Relaxed structures from a DFT study of these cases:
- a 2-atom Ni cluster on bare θ-TaN(0001), ending in Ta
- a single Ni adatom on bare θ-TaN(0001), ending in Ta
- a 3-atom Ni cluster on bare θ-TaN(0001), ending in Ta
- a 4-atom Ni cluster on bare θ-TaN(0001), ending in Ta
- a 5-atom Ni cluster on bare θ-TaN(0001), ending in Ta
- a 6-atom Ni cluster on bare θ-TaN(0001), ending in Ta

They can include metastable forms and reference structures, such as a clean host or a free molecule. Learned potentials proposed many of the starting structures, and made any amorphous part.

A slab (N36Ni5Ta48), relaxed in RPBE with the first 36 atoms held:
89
Lattice="10.1499 0 0 -5.0749 8.79 0 0 0 27.1" pbc="T T F"
Ta 0 0 2
Ta 5.075 0 2
Ta 2.537 1.465 2
Ta 7.612 1.465 2
Ta 0 2.93 2
Ta 5.075 2.93 2
Ta -2.538 4.395 2
Ta 2.537 4.395 2
Ta 0 5.86 2
Ta 5.075 5.86 2
Ta -2.538 7.325 2
Ta 2.537 7.325 2
N 3.383 0 3.44
N 8.458 0 3.44
N 0.846 1.465 3.44
N 5.921 1.465 3.44
N -1.692 2.93 3.44
N 3.383 2.93 3.44
N 0.846 4.395 3.44
N 5.921 4.395 3.44
N -1.692 5.86 3.44
N 3.383 5.86 3.44
N -4.229 7.325 3.44
N 0.846 7.325 3.44
Ta 0 0 4.88
Ta 5.075 0 4.88
Ta 2.537 1.465 4.88
Ta 7.612 1.465 4.88
Ta 0 2.93 4.88
Ta 5.075 2.93 4.88
Ta -2.538 4.395 4.88
Ta 2.537 4.395 4.88
Ta 0 5.86 4.88
Ta 5.075 5.86 4.88
Ta -2.538 7.325 4.88
Ta 2.537 7.325 4.88
N 3.383 0 6.343
N 0.846 1.464 6.343
N 5.92 1.464 6.34
N 3.383 2.93 6.344
N 8.457 2.93 6.34
N 0.846 4.396 6.343
N 5.92 4.396 6.34
N -1.692 5.862 6.345
N 3.383 5.86 6.343
N -4.229 7.326 6.343
N 0.846 7.324 6.343
N 3.383 8.788 6.345
Ta 5.075 0 7.81
Ta 2.539 1.465 7.814
Ta 7.611 1.463 7.809
Ta -0.001 2.93 7.806
Ta 5.073 2.93 7.806
Ta -2.538 4.397 7.809
Ta 2.539 4.395 7.814
Ta 0 5.861 7.813
Ta 5.075 5.86 7.81
Ta -2.538 7.326 7.816
Ta 2.538 7.324 7.816
Ta -5.075 8.789 7.814
N 0.857 1.461 9.245
N 5.908 1.461 9.236
N 3.395 2.93 9.245
N 8.442 2.93 9.231
N 0.856 4.399 9.245
N 5.908 4.399 9.236
N 0.847 7.33 9.24
N 5.922 7.32 9.24
N 3.393 0.005 9.251
N -1.7 5.874 9.255
N 3.393 5.855 9.251
N 3.375 8.776 9.256
Ta 7.574 1.463 10.74
Ta 0.005 2.93 10.718
Ta 5.073 2.93 10.723
Ta 7.574 4.397 10.74
Ta 5.077 5.863 10.732
Ta 0.002 8.787 10.732
Ta 2.557 1.462 10.754
Ta 2.556 4.398 10.754
Ta 0.014 5.885 10.752
Ta -2.534 7.343 10.76
Ta 2.541 7.307 10.76
Ta -5.061 8.765 10.752
Ni 8.552 0.23 12.623
Ni 0.719 1.544 12.629
Ni 0.717 4.316 12.629
Ni -1.597 5.629 12.623
Ni -1.581 2.931 12.665

A slab (N36Ni5Ta48, net moment 5.7 μB), relaxed in r2SCAN+rVV10 with the first 36 atoms held:
89
Lattice="10.1499 0 0 -5.0749 8.79 0 0 0 27.1" pbc="T T F"
Ta 0 0 2
Ta 5.075 0 2
Ta 2.537 1.465 2
Ta 7.612 1.465 2
Ta 0 2.93 2
Ta 5.075 2.93 2
Ta -2.538 4.395 2
Ta 2.537 4.395 2
Ta 0 5.86 2
Ta 5.075 5.86 2
Ta -2.538 7.325 2
Ta 2.537 7.325 2
N 3.383 0 3.44
N 8.458 0 3.44
N 0.846 1.465 3.44
N 5.921 1.465 3.44
N -1.692 2.93 3.44
N 3.383 2.93 3.44
N 0.846 4.395 3.44
N 5.921 4.395 3.44
N -1.692 5.86 3.44
N 3.383 5.86 3.44
N -4.229 7.325 3.44
N 0.846 7.325 3.44
Ta 0 0 4.88
Ta 5.075 0 4.88
Ta 2.537 1.465 4.88
Ta 7.612 1.465 4.88
Ta 0 2.93 4.88
Ta 5.075 2.93 4.88
Ta -2.538 4.395 4.88
Ta 2.537 4.395 4.88
Ta 0 5.86 4.88
Ta 5.075 5.86 4.88
Ta -2.538 7.325 4.88
Ta 2.537 7.325 4.88
N 0.845 1.463 6.32
N 5.921 1.464 6.321
N -1.692 2.93 6.319
N 3.385 2.93 6.32
N 0.843 4.399 6.321
N 5.922 4.394 6.32
N -1.692 5.861 6.322
N 3.383 5.861 6.319
N -4.229 7.324 6.321
N 0.845 7.326 6.322
N -1.691 8.789 6.322
N 3.383 8.789 6.32
Ta 5.075 0 7.773
Ta 2.537 1.465 7.764
Ta 7.612 1.464 7.766
Ta -0.001 2.932 7.763
Ta 5.077 2.928 7.769
Ta -2.538 4.395 7.767
Ta 2.536 4.396 7.763
Ta -0.002 5.863 7.775
Ta 5.075 5.86 7.766
Ta -2.538 7.325 7.773
Ta 2.537 7.325 7.767
Ta 5.075 8.787 7.769
N 0.833 1.459 9.172
N 5.935 1.464 9.178
N 3.394 2.938 9.172
N 8.448 2.93 9.162
N 0.835 4.413 9.187
N 5.928 4.394 9.178
N -1.7 5.859 9.182
N 3.388 5.869 9.162
N 0.851 7.331 9.182
N 5.914 7.312 9.178
N -1.69 8.787 9.184
N 3.38 8.784 9.178
Ta 2.539 1.462 10.648
Ta 7.643 1.452 10.645
Ta -0.032 2.934 10.637
Ta -2.527 4.399 10.648
Ta 2.549 4.424 10.637
Ta 5.07 5.827 10.645
Ta 2.529 7.317 10.648
Ta 5.091 0.011 10.672
Ta 5.096 2.932 10.664
Ta -0.018 5.891 10.682
Ta -2.555 7.317 10.672
Ta 5.063 8.773 10.664
Ni 3.326 0.1 12.485
Ni 0.916 1.535 12.485
Ni 3.288 2.905 12.486
Ni 0.97 4.18 12.465
Ni 2.493 1.542 14.127

A slab (N36Ni5Ta48, net moment 0.5 μB), relaxed in RPBE with the first 36 atoms held:
89
Lattice="10.1499 0 0 -5.0749 8.79 0 0 0 27.1" pbc="T T F"
Ta 0 0 2
Ta 5.075 0 2
Ta 2.537 1.465 2
Ta 7.612 1.465 2
Ta 0 2.93 2
Ta 5.075 2.93 2
Ta -2.538 4.395 2
Ta 2.537 4.395 2
Ta 0 5.86 2
Ta 5.075 5.86 2
Ta -2.538 7.325 2
Ta 2.537 7.325 2
N 3.383 0 3.44
N 8.458 0 3.44
N 0.846 1.465 3.44
N 5.921 1.465 3.44
N -1.692 2.93 3.44
N 3.383 2.93 3.44
N 0.846 4.395 3.44
N 5.921 4.395 3.44
N -1.692 5.86 3.44
N 3.383 5.86 3.44
N -4.229 7.325 3.44
N 0.846 7.325 3.44
Ta 0 0 4.88
Ta 5.075 0 4.88
Ta 2.537 1.465 4.88
Ta 7.612 1.465 4.88
Ta 0 2.93 4.88
Ta 5.075 2.93 4.88
Ta -2.538 4.395 4.88
Ta 2.537 4.395 4.88
Ta 0 5.86 4.88
Ta 5.075 5.86 4.88
Ta -2.538 7.325 4.88
Ta 2.537 7.325 4.88
N 0.844 1.464 6.342
N 5.921 1.464 6.344
N -1.692 2.93 6.342
N 3.385 2.931 6.342
N 0.844 4.398 6.344
N 5.922 4.394 6.342
N -1.692 5.861 6.345
N 3.383 5.86 6.342
N -4.229 7.324 6.344
N 0.844 7.326 6.345
N -1.691 8.789 6.344
N 3.383 8.789 6.342
Ta 5.075 -0.001 7.818
Ta 2.537 1.466 7.805
Ta 7.612 1.464 7.809
Ta -0.002 2.932 7.809
Ta 5.077 2.929 7.811
Ta -2.537 4.395 7.811
Ta 2.536 4.397 7.809
Ta -0.002 5.862 7.82
Ta 5.076 5.86 7.809
Ta -2.538 7.324 7.817
Ta 2.537 7.325 7.811
Ta 5.074 8.787 7.811
N 0.832 1.459 9.236
N 5.934 1.462 9.245
N 3.395 2.939 9.236
N 8.449 2.93 9.232
N 5.929 4.395 9.244
N 3.388 5.868 9.232
N 5.916 7.312 9.245
N 3.379 8.782 9.244
N 0.837 4.41 9.259
N -1.699 5.86 9.251
N 0.849 7.331 9.251
N -1.691 8.788 9.254
Ta 7.63 1.449 10.728
Ta 2.534 1.471 10.715
Ta -0.031 2.93 10.734
Ta 5.096 2.935 10.744
Ta -2.531 4.393 10.732
Ta 2.553 4.422 10.734
Ta 5.08 5.836 10.728
Ta 2.535 7.318 10.732
Ta 5.06 8.774 10.744
Ta 5.084 0.007 10.76
Ta -0.016 5.886 10.764
Ta -2.548 7.321 10.76
Ni 3.29 0.161 12.648
Ni 0.922 1.495 12.63
Ni 3.319 2.879 12.63
Ni 0.956 4.203 12.623
Ni 2.455 1.607 14.391

A slab (N36Ni6Ta48), relaxed in PBEsol with the first 36 atoms held:
90
Lattice="10.1499 0 0 -5.0749 8.79 0 0 0 27.1" pbc="T T F"
Ta 0 0 2
Ta 5.075 0 2
Ta 2.537 1.465 2
Ta 7.612 1.465 2
Ta 0 2.93 2
Ta 5.075 2.93 2
Ta -2.538 4.395 2
Ta 2.537 4.395 2
Ta 0 5.86 2
Ta 5.075 5.86 2
Ta -2.538 7.325 2
Ta 2.537 7.325 2
N 3.383 0 3.44
N 8.458 0 3.44
N 0.846 1.465 3.44
N 5.921 1.465 3.44
N -1.692 2.93 3.44
N 3.383 2.93 3.44
N 0.846 4.395 3.44
N 5.921 4.395 3.44
N -1.692 5.86 3.44
N 3.383 5.86 3.44
N -4.229 7.325 3.44
N 0.846 7.325 3.44
Ta 0 0 4.88
Ta 5.075 0 4.88
Ta 2.537 1.465 4.88
Ta 7.612 1.465 4.88
Ta 0 2.93 4.88
Ta 5.075 2.93 4.88
Ta -2.538 4.395 4.88
Ta 2.537 4.395 4.88
Ta 0 5.86 4.88
Ta 5.075 5.86 4.88
Ta -2.538 7.325 4.88
Ta 2.537 7.325 4.88
N 3.382 0 6.314
N 0.848 1.462 6.314
N 5.918 1.464 6.313
N 3.382 2.929 6.317
N 8.456 2.928 6.308
N 0.849 4.397 6.313
N 5.917 4.395 6.314
N -1.691 5.863 6.314
N 3.383 5.859 6.316
N -4.229 7.324 6.315
N 0.846 7.325 6.315
N 3.382 8.787 6.316
Ta 0.002 2.929 7.742
Ta 7.61 4.397 7.742
Ta 5.074 0 7.755
Ta 2.539 1.464 7.761
Ta 7.61 1.463 7.75
Ta 5.07 2.929 7.758
Ta 2.54 4.395 7.763
Ta 0.003 5.863 7.756
Ta 5.074 5.861 7.76
Ta -2.538 7.325 7.761
Ta 2.538 7.325 7.762
Ta -5.074 8.787 7.757
N 8.451 2.926 9.125
N 0.857 1.457 9.155
N 5.906 1.454 9.152
N 3.382 2.925 9.169
N 0.865 4.402 9.16
N 5.903 4.396 9.162
N -1.689 5.877 9.158
N 3.385 5.858 9.169
N -4.224 7.32 9.16
N 0.848 7.333 9.158
N -1.687 8.787 9.172
N 3.372 8.781 9.174
Ta 2.536 1.453 10.648
Ta 7.571 1.466 10.628
Ta 0.003 2.936 10.588
Ta 5.065 2.92 10.64
Ta 7.61 4.389 10.587
Ta 0.021 5.884 10.638
Ta 5.063 5.867 10.644
Ta -5.063 8.768 10.636
Ta -0.008 8.786 10.621
Ta 2.557 4.401 10.659
Ta -2.528 7.337 10.655
Ta 2.544 7.317 10.651
Ni 8.559 0.255 12.443
Ni 0.664 4.295 12.446
Ni 6.076 4.364 12.414
Ni -1.621 5.583 12.449
Ni 0.62 1.581 12.454
Ni -1.617 2.97 12.491

A slab (N36Ni6Ta48), relaxed in PBEsol with the first 36 atoms held:
90
Lattice="10.1499 0 0 -5.0749 8.79 0 0 0 27.1" pbc="T T F"
Ta 0 0 2
Ta 5.075 0 2
Ta 2.537 1.465 2
Ta 7.612 1.465 2
Ta 0 2.93 2
Ta 5.075 2.93 2
Ta -2.538 4.395 2
Ta 2.537 4.395 2
Ta 0 5.86 2
Ta 5.075 5.86 2
Ta -2.538 7.325 2
Ta 2.537 7.325 2
N 3.383 0 3.44
N 8.458 0 3.44
N 0.846 1.465 3.44
N 5.921 1.465 3.44
N -1.692 2.93 3.44
N 3.383 2.93 3.44
N 0.846 4.395 3.44
N 5.921 4.395 3.44
N -1.692 5.86 3.44
N 3.383 5.86 3.44
N -4.229 7.325 3.44
N 0.846 7.325 3.44
Ta 0 0 4.88
Ta 5.075 0 4.88
Ta 2.537 1.465 4.88
Ta 7.612 1.465 4.88
Ta 0 2.93 4.88
Ta 5.075 2.93 4.88
Ta -2.538 4.395 4.88
Ta 2.537 4.395 4.88
Ta 0 5.86 4.88
Ta 5.075 5.86 4.88
Ta -2.538 7.325 4.88
Ta 2.537 7.325 4.88
N 3.382 0.001 6.317
N 8.458 0.002 6.313
N 0.847 1.465 6.314
N 5.922 1.466 6.314
N -1.692 2.929 6.317
N 3.383 2.929 6.314
N 0.847 4.394 6.312
N 5.92 4.396 6.314
N -1.694 5.86 6.312
N 3.384 5.86 6.317
N 0.847 7.327 6.312
N 5.919 7.325 6.314
Ta 0 5.86 7.744
Ta 0 0 7.756
Ta 5.075 0.004 7.756
Ta 2.539 1.463 7.76
Ta 7.614 1.467 7.76
Ta 0 2.927 7.755
Ta 5.075 2.93 7.756
Ta 2.54 4.393 7.755
Ta 7.609 4.394 7.755
Ta 5.072 5.86 7.76
Ta -2.541 7.326 7.755
Ta 2.54 7.327 7.756
N 0.852 4.384 9.147
N -1.705 5.861 9.147
N 0.852 7.336 9.148
N 3.377 0.012 9.17
N 8.47 0.012 9.159
N 0.85 1.45 9.159
N 5.925 1.481 9.159
N 3.395 2.92 9.159
N 8.451 2.918 9.17
N 5.905 4.391 9.159
N 3.396 5.861 9.17
N 5.906 7.33 9.159
Ta 0 0 10.624
Ta 5.101 0.03 10.634
Ta 2.546 1.45 10.649
Ta 7.621 1.48 10.647
Ta 0.027 2.901 10.634
Ta 5.075 2.93 10.624
Ta 2.549 4.358 10.633
Ta 7.574 4.404 10.634
Ta 0 5.86 10.596
Ta 5.058 5.861 10.649
Ta -2.575 7.317 10.633
Ta 2.55 7.363 10.634
Ni -1.503 3.256 12.451
Ni 0.76 4.545 12.48
Ni -1.519 5.86 12.48
Ni 3.006 5.86 12.452
Ni 0.759 7.176 12.479
Ni -1.503 8.463 12.452

A slab (N36Ni6Ta48, net moment 0.2 μB), relaxed in PBEsol with the first 36 atoms held:
90
Lattice="10.1499 0 0 -5.0749 8.79 0 0 0 27.1" pbc="T T F"
Ta 0 0 2
Ta 5.075 0 2
Ta 2.537 1.465 2
Ta 7.612 1.465 2
Ta 0 2.93 2
Ta 5.075 2.93 2
Ta -2.538 4.395 2
Ta 2.537 4.395 2
Ta 0 5.86 2
Ta 5.075 5.86 2
Ta -2.538 7.325 2
Ta 2.537 7.325 2
N 3.383 0 3.44
N 8.458 0 3.44
N 0.846 1.465 3.44
N 5.921 1.465 3.44
N -1.692 2.93 3.44
N 3.383 2.93 3.44
N 0.846 4.395 3.44
N 5.921 4.395 3.44
N -1.692 5.86 3.44
N 3.383 5.86 3.44
N -4.229 7.325 3.44
N 0.846 7.325 3.44
Ta 0 0 4.88
Ta 5.075 0 4.88
Ta 2.537 1.465 4.88
Ta 7.612 1.465 4.88
Ta 0 2.93 4.88
Ta 5.075 2.93 4.88
Ta -2.538 4.395 4.88
Ta 2.537 4.395 4.88
Ta 0 5.86 4.88
Ta 5.075 5.86 4.88
Ta -2.538 7.325 4.88
Ta 2.537 7.325 4.88
N 3.383 0 6.316
N 0.849 1.463 6.317
N 5.918 1.464 6.314
N -1.691 2.932 6.31
N 3.382 2.929 6.316
N 0.848 4.397 6.312
N 5.918 4.397 6.317
N -1.692 5.863 6.312
N 3.383 5.86 6.316
N 0.846 7.326 6.317
N 5.92 7.324 6.316
N 3.384 8.787 6.313
Ta 7.613 1.466 7.741
Ta 0.005 2.931 7.749
Ta -2.539 4.4 7.749
Ta 2.537 1.463 7.765
Ta 5.071 2.93 7.757
Ta 2.538 4.395 7.759
Ta 0.002 5.864 7.754
Ta 5.073 5.859 7.765
Ta -2.538 7.326 7.759
Ta 2.537 7.322 7.761
Ta -5.074 8.787 7.757
Ta -0.003 8.788 7.761
N -1.681 2.95 9.133
N 0.858 4.41 9.149
N -1.685 5.878 9.149
N 0.859 1.462 9.173
N 5.913 1.457 9.153
N 3.373 2.929 9.16
N 5.911 4.405 9.173
N 3.376 5.851 9.174
N -4.225 7.316 9.16
N 0.842 7.319 9.164
N -1.696 8.78 9.174
N 3.38 8.779 9.153
Ta 5.068 0 10.648
Ta 7.616 1.471 10.586
Ta 5.052 2.913 10.632
Ta 0.014 2.969 10.611
Ta -2.511 4.426 10.611
Ta 2.54 4.389 10.628
Ta 0 5.861 10.616
Ta -2.544 7.324 10.628
Ta 2.54 7.32 10.648
Ta 5.071 8.761 10.632
Ta 2.533 1.449 10.655
Ta 5.063 5.848 10.655
Ni 8.387 0.2 12.479
Ni 0.505 1.484 12.455
Ni 6.128 1.503 12.479
Ni 8.418 2.861 12.455
Ni 6.108 4.107 12.456
Ni 7.689 1.601 14.186

A slab (N36Ni6Ta48, net moment 4 μB), relaxed in r2SCAN+rVV10 with the first 36 atoms held:
90
Lattice="10.1499 0 0 -5.0749 8.79 0 0 0 27.1" pbc="T T F"
Ta 0 0 2
Ta 5.075 0 2
Ta 2.537 1.465 2
Ta 7.612 1.465 2
Ta 0 2.93 2
Ta 5.075 2.93 2
Ta -2.538 4.395 2
Ta 2.537 4.395 2
Ta 0 5.86 2
Ta 5.075 5.86 2
Ta -2.538 7.325 2
Ta 2.537 7.325 2
N 3.383 0 3.44
N 8.458 0 3.44
N 0.846 1.465 3.44
N 5.921 1.465 3.44
N -1.692 2.93 3.44
N 3.383 2.93 3.44
N 0.846 4.395 3.44
N 5.921 4.395 3.44
N -1.692 5.86 3.44
N 3.383 5.86 3.44
N -4.229 7.325 3.44
N 0.846 7.325 3.44
Ta 0 0 4.88
Ta 5.075 0 4.88
Ta 2.537 1.465 4.88
Ta 7.612 1.465 4.88
Ta 0 2.93 4.88
Ta 5.075 2.93 4.88
Ta -2.538 4.395 4.88
Ta 2.537 4.395 4.88
Ta 0 5.86 4.88
Ta 5.075 5.86 4.88
Ta -2.538 7.325 4.88
Ta 2.537 7.325 4.88
N 3.383 0.001 6.323
N 8.458 0.001 6.319
N 0.846 1.464 6.319
N 5.921 1.466 6.319
N 3.383 2.929 6.319
N 8.457 2.929 6.323
N 0.847 4.393 6.318
N 5.92 4.395 6.319
N -1.694 5.86 6.318
N 3.384 5.86 6.323
N 0.847 7.327 6.318
N 5.92 7.325 6.319
Ta 0 0 7.767
Ta 5.075 0.002 7.768
Ta 2.538 1.463 7.771
Ta 7.613 1.467 7.772
Ta 0 2.927 7.768
Ta 5.075 2.93 7.767
Ta 2.539 4.394 7.768
Ta 7.61 4.394 7.768
Ta 0 5.86 7.757
Ta 5.072 5.86 7.771
Ta -2.54 7.326 7.768
Ta 2.539 7.326 7.768
N 3.376 0.012 9.19
N 8.469 0.009 9.175
N 0.848 1.45 9.175
N 5.923 1.479 9.175
N 3.394 2.92 9.175
N 8.451 2.918 9.19
N 0.851 4.385 9.169
N 5.906 4.39 9.175
N -1.703 5.86 9.169
N 3.397 5.86 9.19
N 0.851 7.335 9.168
N 5.906 7.33 9.175
Ta 0 5.86 10.621
Ta 0 0 10.651
Ta 5.1 0.033 10.661
Ta 2.543 1.454 10.674
Ta 7.618 1.475 10.675
Ta 0.025 2.897 10.661
Ta 5.075 2.93 10.651
Ta 2.553 4.356 10.661
Ta 7.57 4.401 10.661
Ta 5.062 5.86 10.674
Ta -2.58 7.319 10.661
Ta 2.553 7.364 10.661
Ni -1.491 3.278 12.484
Ni 0.757 4.548 12.514
Ni -1.515 5.86 12.514
Ni 2.981 5.86 12.484
Ni 0.757 7.172 12.514
Ni -1.491 8.442 12.484

A slab (N36Ni6Ta48), relaxed in RPBE with the first 36 atoms held:
90
Lattice="10.1499 0 0 -5.0749 8.79 0 0 0 27.1" pbc="T T F"
Ta 0 0 2
Ta 5.075 0 2
Ta 2.537 1.465 2
Ta 7.612 1.465 2
Ta 0 2.93 2
Ta 5.075 2.93 2
Ta -2.538 4.395 2
Ta 2.537 4.395 2
Ta 0 5.86 2
Ta 5.075 5.86 2
Ta -2.538 7.325 2
Ta 2.537 7.325 2
N 3.383 0 3.44
N 8.458 0 3.44
N 0.846 1.465 3.44
N 5.921 1.465 3.44
N -1.692 2.93 3.44
N 3.383 2.93 3.44
N 0.846 4.395 3.44
N 5.921 4.395 3.44
N -1.692 5.86 3.44
N 3.383 5.86 3.44
N -4.229 7.325 3.44
N 0.846 7.325 3.44
Ta 0 0 4.88
Ta 5.075 0 4.88
Ta 2.537 1.465 4.88
Ta 7.612 1.465 4.88
Ta 0 2.93 4.88
Ta 5.075 2.93 4.88
Ta -2.538 4.395 4.88
Ta 2.537 4.395 4.88
Ta 0 5.86 4.88
Ta 5.075 5.86 4.88
Ta -2.538 7.325 4.88
Ta 2.537 7.325 4.88
N 3.383 0.001 6.345
N 8.458 0.001 6.341
N 0.846 1.465 6.341
N 5.921 1.465 6.341
N 3.383 2.929 6.341
N 8.458 2.929 6.344
N 0.846 4.394 6.341
N 5.92 4.395 6.341
N -1.693 5.86 6.341
N 3.384 5.86 6.345
N -4.23 7.325 6.341
N 0.846 7.326 6.341
Ta 0 0 7.81
Ta 5.075 0.002 7.811
Ta 2.538 1.464 7.814
Ta 7.613 1.466 7.814
Ta 0 2.928 7.811
Ta 5.075 2.93 7.81
Ta 2.539 4.394 7.811
Ta 7.611 4.394 7.811
Ta 0 5.86 7.806
Ta 5.073 5.86 7.814
Ta -2.539 7.326 7.811
Ta 2.539 7.326 7.811
N 8.467 0.007 9.242
N 0.847 1.453 9.242
N 5.922 1.477 9.242
N 3.393 2.923 9.242
N 0.85 4.387 9.237
N 5.91 4.39 9.242
N -1.701 5.86 9.237
N 0.85 7.333 9.237
N 5.91 7.33 9.242
N 3.376 0.012 9.255
N 8.451 2.918 9.255
N 3.397 5.86 9.255
Ta 0 0 10.734
Ta 5.093 0.028 10.749
Ta 0.018 2.902 10.749
Ta 5.075 2.93 10.734
Ta 2.552 4.365 10.749
Ta 7.579 4.397 10.749
Ta 0 5.86 10.728
Ta -2.571 7.323 10.749
Ta 2.552 7.355 10.749
Ta 2.539 1.462 10.753
Ta 7.614 1.468 10.753
Ta 5.071 5.86 10.753
Ni -1.534 3.203 12.632
Ni 3.068 5.86 12.632
Ni -1.534 8.517 12.632
Ni 0.775 4.518 12.669
Ni -1.55 5.86 12.669
Ni 0.775 7.202 12.669

A slab (N36Ni6Ta48, net moment 7.1 μB), relaxed in r2SCAN+rVV10 with the first 36 atoms held:
90
Lattice="10.1499 0 0 -5.0749 8.79 0 0 0 27.1" pbc="T T F"
Ta 0 0 2
Ta 5.075 0 2
Ta 2.537 1.465 2
Ta 7.612 1.465 2
Ta 0 2.93 2
Ta 5.075 2.93 2
Ta -2.538 4.395 2
Ta 2.537 4.395 2
Ta 0 5.86 2
Ta 5.075 5.86 2
Ta -2.538 7.325 2
Ta 2.537 7.325 2
N 3.383 0 3.44
N 8.458 0 3.44
N 0.846 1.465 3.44
N 5.921 1.465 3.44
N -1.692 2.93 3.44
N 3.383 2.93 3.44
N 0.846 4.395 3.44
N 5.921 4.395 3.44
N -1.692 5.86 3.44
N 3.383 5.86 3.44
N -4.229 7.325 3.44
N 0.846 7.325 3.44
Ta 0 0 4.88
Ta 5.075 0 4.88
Ta 2.537 1.465 4.88
Ta 7.612 1.465 4.88
Ta 0 2.93 4.88
Ta 5.075 2.93 4.88
Ta -2.538 4.395 4.88
Ta 2.537 4.395 4.88
Ta 0 5.86 4.88
Ta 5.075 5.86 4.88
Ta -2.538 7.325 4.88
Ta 2.537 7.325 4.88
N 3.383 0 6.322
N 0.849 1.464 6.321
N 5.919 1.464 6.32
N -1.691 2.931 6.317
N 3.382 2.929 6.321
N 0.848 4.396 6.317
N 5.918 4.397 6.322
N -1.692 5.862 6.317
N 3.383 5.86 6.322
N 0.846 7.325 6.322
N 5.92 7.324 6.321
N 3.383 8.788 6.32
Ta 2.538 1.464 7.775
Ta 7.612 1.465 7.759
Ta 0.003 2.93 7.761
Ta 5.072 2.93 7.768
Ta -2.539 4.398 7.761
Ta 2.538 4.395 7.769
Ta 0.001 5.863 7.765
Ta 5.074 5.86 7.775
Ta -2.538 7.326 7.769
Ta 2.537 7.323 7.773
Ta -5.074 8.788 7.768
Ta -0.002 8.788 7.773
N 0.861 1.463 9.189
N 5.912 1.458 9.173
N -1.683 2.945 9.157
N 3.376 2.932 9.173
N 0.857 4.407 9.166
N 5.911 4.407 9.189
N -1.687 5.876 9.166
N 3.377 5.853 9.188
N -4.224 7.319 9.173
N 0.84 7.315 9.181
N -1.695 8.781 9.188
N 3.381 8.779 9.173
Ta 7.611 1.463 10.634
Ta 0.015 2.965 10.634
Ta -2.515 4.425 10.634
Ta -0.004 5.853 10.642
Ta 2.541 1.452 10.68
Ta 5.056 2.917 10.653
Ta 2.545 4.388 10.654
Ta 5.061 5.857 10.68
Ta -2.547 7.328 10.654
Ta 2.538 7.315 10.674
Ta -0.009 8.786 10.674
Ta 5.073 8.767 10.654
Ni 8.409 0.185 12.522
Ni 0.498 1.485 12.487
Ni 6.105 1.514 12.522
Ni 8.421 2.865 12.501
Ni 6.112 4.103 12.487
Ni 7.681 1.585 14.226

A slab (N36Ni6Ta48, net moment 0.9 μB), relaxed in RPBE with the first 36 atoms held:
90
Lattice="10.1499 0 0 -5.0749 8.79 0 0 0 27.1" pbc="T T F"
Ta 0 0 2
Ta 5.075 0 2
Ta 2.537 1.465 2
Ta 7.612 1.465 2
Ta 0 2.93 2
Ta 5.075 2.93 2
Ta -2.538 4.395 2
Ta 2.537 4.395 2
Ta 0 5.86 2
Ta 5.075 5.86 2
Ta -2.538 7.325 2
Ta 2.537 7.325 2
N 3.383 0 3.44
N 8.458 0 3.44
N 0.846 1.465 3.44
N 5.921 1.465 3.44
N -1.692 2.93 3.44
N 3.383 2.93 3.44
N 0.846 4.395 3.44
N 5.921 4.395 3.44
N -1.692 5.86 3.44
N 3.383 5.86 3.44
N -4.229 7.325 3.44
N 0.846 7.325 3.44
Ta 0 0 4.88
Ta 5.075 0 4.88
Ta 2.537 1.465 4.88
Ta 7.612 1.465 4.88
Ta 0 2.93 4.88
Ta 5.075 2.93 4.88
Ta -2.538 4.395 4.88
Ta 2.537 4.395 4.88
Ta 0 5.86 4.88
Ta 5.075 5.86 4.88
Ta -2.538 7.325 4.88
Ta 2.537 7.325 4.88
N 3.383 0 6.344
N 0.848 1.464 6.344
N 5.919 1.464 6.342
N -1.691 2.931 6.339
N 3.383 2.929 6.344
N 0.847 4.396 6.34
N 5.918 4.397 6.344
N -1.692 5.862 6.34
N 3.383 5.86 6.344
N 0.846 7.326 6.344
N 5.92 7.324 6.344
N 3.383 8.788 6.342
Ta 2.537 1.464 7.818
Ta 7.613 1.466 7.802
Ta 0.003 2.93 7.806
Ta 5.072 2.93 7.813
Ta -2.539 4.398 7.806
Ta 2.538 4.395 7.812
Ta 0.001 5.863 7.807
Ta 5.074 5.86 7.818
Ta -2.538 7.325 7.812
Ta 2.537 7.323 7.815
Ta -5.074 8.788 7.813
Ta -0.002 8.789 7.815
N 5.915 1.458 9.242
N -1.683 2.946 9.224
N 3.377 2.931 9.242
N 0.856 4.406 9.234
N -1.687 5.874 9.234
N -4.226 7.32 9.242
N 0.841 7.316 9.245
N 3.38 8.781 9.242
N 0.859 1.462 9.257
N 5.912 4.405 9.257
N 3.376 5.853 9.254
N -1.694 8.78 9.254
Ta 7.614 1.467 10.714
Ta 5.056 2.92 10.748
Ta 0.015 2.961 10.727
Ta -2.518 4.424 10.727
Ta 2.54 4.39 10.738
Ta -0.002 5.857 10.725
Ta -2.544 7.325 10.738
Ta 5.075 8.769 10.748
Ta 2.545 1.451 10.761
Ta 5.059 5.86 10.761
Ta 2.536 7.316 10.755
Ta -0.008 8.785 10.755
Ni 0.563 1.482 12.636
Ni 8.423 2.87 12.649
Ni 6.077 4.158 12.636
Ni 8.389 0.167 12.666
Ni 6.099 1.488 12.666
Ni 7.682 1.587 14.449
